Relaxed structures from a DFT study of interstitial H at the perfect basal screw dislocation in AlN (P63mc)

They can include metastable forms and reference structures, such as a clean host or a free molecule. Learned potentials proposed many of the starting structures, and made any amorphous part.

The defect in the dipole's cell (Al288HN288, charge -3), relaxed in r2SCAN:
577
Lattice="16.2484 -14.9327 1.5532 16.1962 14.9327 -1.5536 0 0 12.4276" pbc="T T T"
N 22.722 7.175 -0.683
Al 10.132 7.743 -0.564
Al 20.932 7.764 -0.502
N 20.935 9.673 -0.463
N 20.878 4.793 -0.431
Al 11.937 5.273 -0.385
N 11.931 7.159 -0.421
N 17.311 7.2 -0.38
Al 15.517 7.778 -0.359
Al 11.928 10.249 -0.406
N 15.518 4.7 -0.301
Al 17.31 5.301 -0.327
N 15.525 9.672 -0.342
Al 17.316 10.266 -0.349
N 17.323 12.16 -0.271
N 11.922 2.184 -0.18
N 17.301 2.224 -0.191
Al 15.519 2.8 -0.172
Al 15.528 12.75 -0.228
Al 17.343 0.317 0.001
Al 25.477 0.275 -0.006
N 15.547 -0.284 0.068
Al 11.96 0.283 0.135
Al 15.57 -2.182 0.23
N 3.78 2.196 0.2
Al 29.054 2.804 0.226
N 11.967 -2.797 0.336
Al 20.961 -2.19 0.323
N 10.203 -0.316 0.336
N 25.416 2.217 0.425
Al 10.181 -2.202 0.487
Al 7.44 2.781 0.533
N 10.17 -5.263 0.612
N 7.437 4.67 0.6
Al 25.455 5.283 0.609
Al 22.762 -4.668 0.698
N 22.727 -2.803 0.762
Al 23.641 7.744 0.85
Al 6.535 -4.683 0.921
Al 23.642 2.836 0.945
N 23.677 4.76 0.937
N 26.402 -5.317 0.992
N 6.522 -2.778 0.956
Al 9.222 5.257 0.966
N 9.217 7.143 0.972
H 22.168 0.772 1.087
Al 20.001 5.334 1.134
N 20.006 7.226 1.073
Al 12.828 7.764 1.141
Al 20.022 10.25 1.11
Al 4.731 -2.207 1.177
Al 26.405 -2.181 1.187
N 9.175 2.172 1.231
N 19.994 2.252 1.248
N 12.837 4.679 1.192
N 18.208 4.723 1.23
Al 14.626 5.285 1.242
N 14.624 7.179 1.195
Al 18.213 7.788 1.166
N 12.84 9.65 1.15
N 18.219 9.683 1.194
Al 14.623 10.26 1.217
N 28.211 -2.8 1.266
Al 6.482 0.316 1.312
Al 18.213 2.815 1.335
N 14.644 12.152 1.311
Al 18.224 12.741 1.291
N 4.724 -0.307 1.386
Al 20.057 0.327 1.446
N 14.619 2.201 1.401
Al 12.833 2.787 1.358
N 26.517 -0.306 1.451
N 31.797 -0.284 1.483
Al 1.129 0.306 1.488
Al 28.226 0.31 1.514
N 18.235 -0.262 1.577
Al 14.657 0.3 1.609
N 14.661 -12.72 1.706
Al 18.248 -12.132 1.72
N 12.875 -0.301 1.702
N 14.665 -2.78 1.804
Al 18.277 -2.16 1.785
N 28.176 2.22 1.782
Al 4.685 2.804 1.795
N 12.878 -10.228 1.932
N 18.264 -10.237 1.855
Al 14.666 -9.644 1.866
Al 20.054 -9.64 1.943
N 14.668 -7.747 1.917
Al 18.265 -7.152 1.934
N 18.263 -5.264 1.908
Al 14.671 -4.676 1.901
N 20.043 -2.779 1.91
Al 12.876 -2.197 1.859
Al 9.222 0.261 1.882
N 20.053 -7.755 2.031
Al 12.869 -7.167 1.985
N 12.876 -5.271 1.987
Al 20.065 -4.659 1.99
N 6.438 2.165 1.954
Al 26.365 2.788 1.963
N 9.238 -2.782 2.086
N 26.385 4.7 2.126
Al 6.506 5.267 2.145
N 9.255 -7.738 2.164
Al 9.25 -4.688 2.181
Al 23.673 -7.176 2.274
N 23.691 -5.295 2.267
N 7.456 -5.268 2.448
Al 23.741 -2.189 2.362
N 22.722 7.192 2.435
Al 25.492 -4.712 2.535
Al 7.456 -2.199 2.497
N 23.996 -0.436 2.53
Al 22.739 5.27 2.501
Al 10.133 7.741 2.545
Al 22.556 0.514 2.592
N 22.692 2.392 2.615
N 10.149 4.666 2.564
Al 20.931 7.774 2.61
N 20.935 9.678 2.646
N 25.529 -2.86 2.683
N 3.819 -2.782 2.73
N 7.506 -0.304 2.714
N 20.908 4.768 2.681
Al 11.936 5.272 2.721
N 11.931 7.159 2.687
N 17.313 7.196 2.727
Al 15.519 7.776 2.749
Al 11.931 10.244 2.701
Al 29.093 -2.185 2.847
Al 10.146 2.784 2.773
Al 20.9 2.874 2.768
N 15.522 4.699 2.808
Al 17.315 5.298 2.78
N 15.526 9.67 2.768
Al 17.317 10.265 2.759
N 17.324 12.159 2.839
N 11.92 2.183 2.924
N 17.31 2.224 2.918
Al 15.524 2.8 2.934
Al 15.528 12.749 2.883
N 2.033 -0.292 3.015
N 29.149 -0.289 3.039
Al 3.812 0.307 2.99
N 20.92 -0.268 3.09
Al 17.36 0.321 3.113
Al 25.514 0.27 3.093
Al 30.903 0.311 3.065
N 15.561 -0.282 3.178
Al 11.957 0.284 3.238
N 17.353 -12.729 3.25
Al 15.562 -12.13 3.271
Al 15.573 -2.181 3.337
N 3.78 2.196 3.307
Al 29.075 2.808 3.338
N 15.574 -10.232 3.404
Al 17.363 -9.639 3.414
Al 17.371 -4.658 3.448
N 11.966 -2.797 3.441
N 17.358 -2.765 3.354
Al 21.009 -2.162 3.448
N 10.2 -0.315 3.44
N 20.96 -10.237 3.496
Al 11.969 -9.649 3.513
N 11.965 -7.745 3.549
N 17.363 -7.748 3.48
Al 15.571 -7.155 3.469
N 15.573 -5.262 3.456
Al 11.968 -4.69 3.546
N 25.451 2.211 3.535
Al 20.965 -7.159 3.601
N 20.97 -5.275 3.566
Al 10.18 -2.201 3.592
Al 7.44 2.782 3.641
Al 10.164 -7.166 3.702
N 10.171 -5.262 3.72
N 7.437 4.671 3.708
Al 25.453 5.276 3.716
N 22.754 -7.778 3.799
Al 22.771 -4.672 3.797
N 22.751 -2.807 3.85
Al 6.536 -4.679 4.025
Al 23.647 7.769 3.957
N 26.403 -5.318 4.104
N 6.522 -2.775 4.062
Al 23.676 2.774 4.1
N 23.673 4.718 4.051
Al 9.222 5.26 4.074
N 9.216 7.148 4.082
Al 20.012 5.317 4.242
N 20.008 7.214 4.179
Al 12.825 7.766 4.249
Al 20.021 10.258 4.216
Al 4.731 -2.205 4.283
Al 26.415 -2.195 4.285
N 9.175 2.172 4.338
N 12.834 4.681 4.299
N 18.215 4.721 4.338
Al 14.622 5.287 4.346
N 14.62 7.181 4.301
Al 18.215 7.784 4.272
N 12.836 9.653 4.262
N 18.222 9.68 4.301
Al 14.62 10.261 4.326
N 28.216 -2.806 4.373
Al 6.482 0.317 4.419
N 20.002 2.246 4.365
Al 18.217 2.815 4.445
N 14.637 12.154 4.421
Al 18.224 12.744 4.399
N 4.723 -0.306 4.493
N 14.611 2.202 4.5
Al 12.827 2.79 4.462
N 26.537 -0.319 4.551
N 31.8 -0.285 4.601
Al 1.131 0.307 4.599
Al 20.074 0.342 4.623
Al 28.241 0.31 4.621
N 18.262 -0.263 4.69
Al 14.644 0.301 4.706
N 14.677 -12.72 4.816
Al 18.248 -12.131 4.826
N 12.867 -0.302 4.803
N 14.661 -2.783 4.906
Al 18.276 -2.166 4.893
N 28.188 2.219 4.889
Al 4.685 2.805 4.902
N 12.889 -10.225 5.042
N 18.263 -10.236 4.96
Al 14.675 -9.642 4.974
Al 20.054 -9.639 5.049
N 14.671 -7.746 5.023
Al 18.267 -7.15 5.04
N 18.268 -5.26 5.013
Al 14.671 -4.677 5.006
N 20.053 -2.761 5.007
Al 12.873 -2.198 4.964
Al 9.221 0.261 4.988
N 20.054 -7.755 5.135
Al 12.873 -7.165 5.092
N 12.876 -5.269 5.093
Al 20.07 -4.652 5.093
N 6.437 2.166 5.061
Al 26.387 2.802 5.068
N 9.239 -2.777 5.192
N 26.394 4.709 5.23
N 9.249 -7.742 5.271
Al 9.253 -4.68 5.287
Al 6.508 5.269 5.253
Al 23.673 -7.172 5.383
N 23.689 -5.29 5.375
Al 23.732 -2.174 5.422
N 23.964 -0.395 5.466
N 22.72 7.208 5.531
N 7.459 -5.253 5.555
Al 25.487 -4.703 5.641
Al 7.456 -2.197 5.604
Al 22.733 5.302 5.587
N 22.674 2.218 5.707
N 10.148 4.667 5.671
Al 10.127 7.756 5.655
Al 20.928 7.785 5.712
N 3.819 -2.778 5.838
N 25.515 -2.846 5.781
N 7.505 -0.303 5.82
N 20.924 4.742 5.787
Al 11.932 5.277 5.828
N 11.925 7.166 5.795
N 17.309 7.198 5.83
N 20.934 9.684 5.751
Al 11.921 10.252 5.81
Al 10.145 2.786 5.881
Al 20.915 2.833 5.885
N 15.515 4.701 5.911
Al 17.307 5.302 5.881
Al 15.516 7.779 5.855
N 15.525 9.672 5.875
Al 17.316 10.265 5.865
N 17.322 12.16 5.945
Al 29.084 -2.184 5.959
N 11.919 2.184 6.031
N 17.287 2.222 6.009
Al 15.508 2.803 6.034
Al 15.527 12.75 5.99
N 2.035 -0.291 6.125
Al 3.813 0.308 6.098
Al 25.506 0.266 6.114
N 20.942 -0.27 6.241
N 29.131 -0.288 6.161
Al 17.316 0.32 6.198
Al 30.892 0.309 6.18
N 15.533 -0.287 6.269
Al 11.955 0.284 6.344
N 17.357 -12.728 6.36
Al 15.566 -12.13 6.384
Al 15.565 -2.186 6.439
Al 22.705 0.379 6.388
N 3.781 2.198 6.415
N 15.576 -10.233 6.514
Al 17.365 -9.64 6.521
N 11.966 -2.797 6.548
N 17.349 -2.777 6.45
N 10.199 -0.314 6.547
Al 29.072 2.804 6.453
N 20.96 -10.235 6.603
Al 11.977 -9.644 6.62
N 17.363 -7.75 6.584
Al 15.57 -7.157 6.576
N 15.569 -5.265 6.562
Al 17.368 -4.667 6.554
Al 20.979 -2.176 6.574
N 25.427 2.227 6.608
N 11.967 -7.742 6.655
Al 20.967 -7.16 6.705
N 20.972 -5.277 6.666
Al 11.969 -4.69 6.653
Al 10.18 -2.199 6.7
Al 7.44 2.781 6.748
Al 10.166 -7.164 6.807
N 10.171 -5.261 6.825
N 7.437 4.67 6.815
Al 25.459 5.288 6.814
N 22.755 -7.775 6.907
Al 22.767 -4.657 6.899
N 22.741 -2.782 6.933
Al 6.536 -4.674 7.134
Al 23.654 2.856 7.136
N 23.669 4.753 7.114
Al 23.645 7.767 7.066
N 26.389 -5.297 7.218
N 6.522 -2.772 7.17
Al 9.22 5.264 7.18
N 9.21 7.152 7.186
Al 19.998 5.324 7.331
N 20.004 7.218 7.273
Al 20.019 10.258 7.324
Al 4.732 -2.203 7.391
Al 26.387 -2.177 7.386
N 9.175 2.173 7.446
N 19.943 2.24 7.448
N 12.832 4.683 7.405
N 18.2 4.727 7.436
N 14.618 7.184 7.408
Al 12.823 7.772 7.356
Al 18.211 7.787 7.376
N 12.834 9.659 7.366
N 18.22 9.682 7.407
Al 14.618 10.264 7.431
N 28.19 -2.794 7.483
Al 6.483 0.317 7.526
Al 18.179 2.824 7.539
Al 14.619 5.289 7.453
N 14.631 12.156 7.525
Al 18.224 12.744 7.505
N 4.724 -0.305 7.601
N 26.447 -0.299 7.648
N 14.608 2.201 7.607
Al 12.825 2.791 7.57
N 31.798 -0.285 7.709
Al 1.129 0.308 7.707
Al 19.938 0.333 7.688
Al 28.184 0.306 7.733
N 18.168 -0.281 7.762
Al 14.64 0.299 7.813
N 14.674 -12.721 7.926
Al 18.249 -12.131 7.935
N 12.863 -0.303 7.91
N 14.66 -2.784 8.013
Al 18.257 -2.18 7.997
N 28.161 2.216 7.992
Al 4.686 2.805 8.01
N 18.264 -10.236 8.068
Al 14.673 -9.644 8.083
N 14.67 -7.748 8.131
Al 18.261 -7.159 8.148
N 18.255 -5.275 8.121
Al 14.67 -4.678 8.114
N 20.022 -2.815 8.094
Al 12.872 -2.198 8.071
Al 9.223 0.262 8.097
N 12.887 -10.228 8.152
Al 20.054 -9.638 8.156
N 20.054 -7.753 8.242
Al 12.872 -7.165 8.202
N 12.875 -5.27 8.201
Al 20.058 -4.683 8.196
N 6.438 2.166 8.168
Al 26.353 2.791 8.167
N 9.24 -2.778 8.299
N 26.378 4.701 8.333
N 9.251 -7.735 8.376
Al 9.253 -4.682 8.395
N 23.719 -0.266 8.365
Al 6.508 5.269 8.358
Al 23.669 -7.159 8.491
N 23.678 -5.27 8.482
Al 23.662 -2.122 8.521
N 22.716 7.198 8.633
N 7.458 -5.254 8.661
Al 25.465 -4.664 8.75
Al 7.457 -2.198 8.712
N 22.599 2.361 8.662
Al 22.716 5.28 8.686
N 10.148 4.668 8.777
Al 10.126 7.758 8.753
Al 20.925 7.776 8.815
N 3.818 -2.777 8.944
N 25.457 -2.781 8.889
N 7.506 -0.303 8.928
N 20.885 4.78 8.885
Al 11.933 5.278 8.936
N 11.924 7.167 8.9
N 17.308 7.202 8.937
N 20.933 9.679 8.855
Al 11.92 10.259 8.914
Al 10.146 2.786 8.988
Al 20.85 2.887 8.95
N 15.512 4.701 9.016
Al 17.304 5.305 8.989
Al 15.515 7.781 8.961
N 15.524 9.674 8.98
Al 17.315 10.266 8.972
N 17.321 12.161 9.05
Al 29.077 -2.178 9.063
N 11.92 2.184 9.14
N 17.284 2.222 9.119
Al 15.506 2.803 9.144
Al 15.525 12.752 9.093
N 20.732 -0.352 9.195
N 2.035 -0.29 9.23
Al 3.813 0.308 9.206
Al 25.36 0.283 9.214
N 29.117 -0.285 9.251
Al 17.309 0.316 9.313
Al 30.88 0.31 9.28
N 15.525 -0.288 9.381
Al 22.421 0.501 9.384
N 17.355 -12.727 9.468
Al 15.563 -12.131 9.493
Al 15.563 -2.185 9.549
Al 11.958 0.283 9.454
N 3.781 2.197 9.522
N 15.573 -10.235 9.623
Al 17.362 -9.644 9.629
N 17.344 -2.777 9.563
Al 29.055 2.802 9.555
N 20.96 -10.235 9.71
Al 11.966 -9.65 9.727
N 17.36 -7.756 9.693
Al 15.568 -7.158 9.685
N 15.566 -5.266 9.671
Al 17.365 -4.668 9.663
N 11.967 -2.797 9.656
Al 20.933 -2.188 9.66
N 10.201 -0.315 9.656
N 25.372 2.215 9.701
N 11.963 -7.746 9.762
Al 20.969 -7.162 9.813
N 20.973 -5.28 9.775
Al 11.968 -4.691 9.761
Al 10.181 -2.201 9.808
Al 10.162 -7.166 9.918
N 10.171 -5.263 9.934
Al 7.44 2.781 9.854
N 7.437 4.67 9.921
Al 25.435 5.272 9.92
N 22.756 -7.776 10.011
Al 22.76 -4.631 10.01
N 22.727 -2.74 10.052
Al 6.535 -4.679 10.242
Al 23.571 2.783 10.21
N 23.651 4.727 10.206
Al 23.638 7.751 10.174
N 26.389 -5.294 10.305
N 6.522 -2.775 10.277
Al 9.221 5.264 10.285
N 9.213 7.153 10.29
Al 19.988 5.336 10.445
N 20.001 7.228 10.384
Al 20.021 10.251 10.431
Al 4.732 -2.205 10.498
Al 26.378 -2.159 10.506
N 12.835 4.681 10.511
N 18.193 4.73 10.544
N 14.621 7.182 10.515
Al 12.824 7.77 10.461
Al 18.21 7.789 10.485
N 12.835 9.657 10.468
N 18.218 9.684 10.514
Al 14.619 10.263 10.537
N 28.188 -2.788 10.584
Al 6.484 0.316 10.633
N 9.176 2.172 10.553
N 19.961 2.268 10.553
Al 18.187 2.822 10.648
Al 14.623 5.288 10.562
N 14.635 12.156 10.63
Al 18.225 12.742 10.611
N 4.725 -0.306 10.708
N 26.436 -0.28 10.713
N 14.614 2.201 10.721
Al 12.829 2.789 10.678
N 31.794 -0.284 10.807
Al 1.127 0.307 10.811
Al 20.003 0.333 10.768
Al 28.172 0.309 10.819
N 18.185 -0.267 10.871
Al 14.648 0.299 10.929
N 14.662 -12.721 11.03
Al 18.249 -12.131 11.042
N 12.868 -0.302 11.022
N 14.662 -2.783 11.125
Al 18.265 -2.164 11.104
N 28.142 2.22 11.095
Al 4.686 2.804 11.117
N 18.264 -10.237 11.177
Al 14.667 -9.645 11.189
N 14.667 -7.749 11.239
N 18.251 -5.28 11.228
Al 14.67 -4.678 11.222
N 20.016 -2.832 11.202
Al 12.873 -2.198 11.18
Al 9.224 0.261 11.204
N 12.879 -10.23 11.256
Al 20.054 -9.639 11.263
N 20.053 -7.754 11.349
Al 12.869 -7.168 11.309
Al 18.259 -7.162 11.255
N 12.875 -5.272 11.309
Al 20.053 -4.69 11.303
N 6.438 2.165 11.275
Al 26.321 2.78 11.267
N 9.239 -2.78 11.407
N 26.365 4.695 11.438
N 9.246 -7.744 11.482
Al 9.25 -4.686 11.502
Al 6.507 5.268 11.464
Al 23.668 -7.162 11.592
N 23.68 -5.274 11.583
Al 23.723 -2.179 11.715
N 7.456 -5.264 11.769
Al 7.456 -2.199 11.819
Al 22.727 5.231 11.801
Al 25.485 -4.699 11.858
N 23.953 -0.432 11.871
Al 22.472 0.545 11.871
N 22.657 2.504 11.881
N 10.149 4.667 11.883
N 25.518 -2.847 12.007
N 7.507 -0.304 12.036
N 3.819 -2.782 12.051
Al 10.147 2.785 12.094
Al 20.871 2.901 12.072
Al 29.08 -2.179 12.165
N 20.747 -0.381 12.31
N 2.035 -0.292 12.334
N 29.119 -0.283 12.345
Al 3.813 0.307 12.311
Al 30.883 0.31 12.38
N 17.352 -12.728 12.573
Al 15.559 -12.131 12.595
N 15.572 -10.235 12.728
Al 17.361 -9.643 12.737
N 17.354 -2.769 12.675
N 20.96 -10.236 12.817
Al 11.955 -9.655 12.831
N 17.36 -7.753 12.803
Al 15.569 -7.157 12.791
N 15.569 -5.263 12.778
Al 17.369 -4.662 12.769
N 11.96 -7.749 12.869
Al 20.964 -7.163 12.923
N 20.964 -5.282 12.888
Al 11.968 -4.691 12.868
Al 10.16 -7.168 13.02
N 22.755 -7.776 13.117
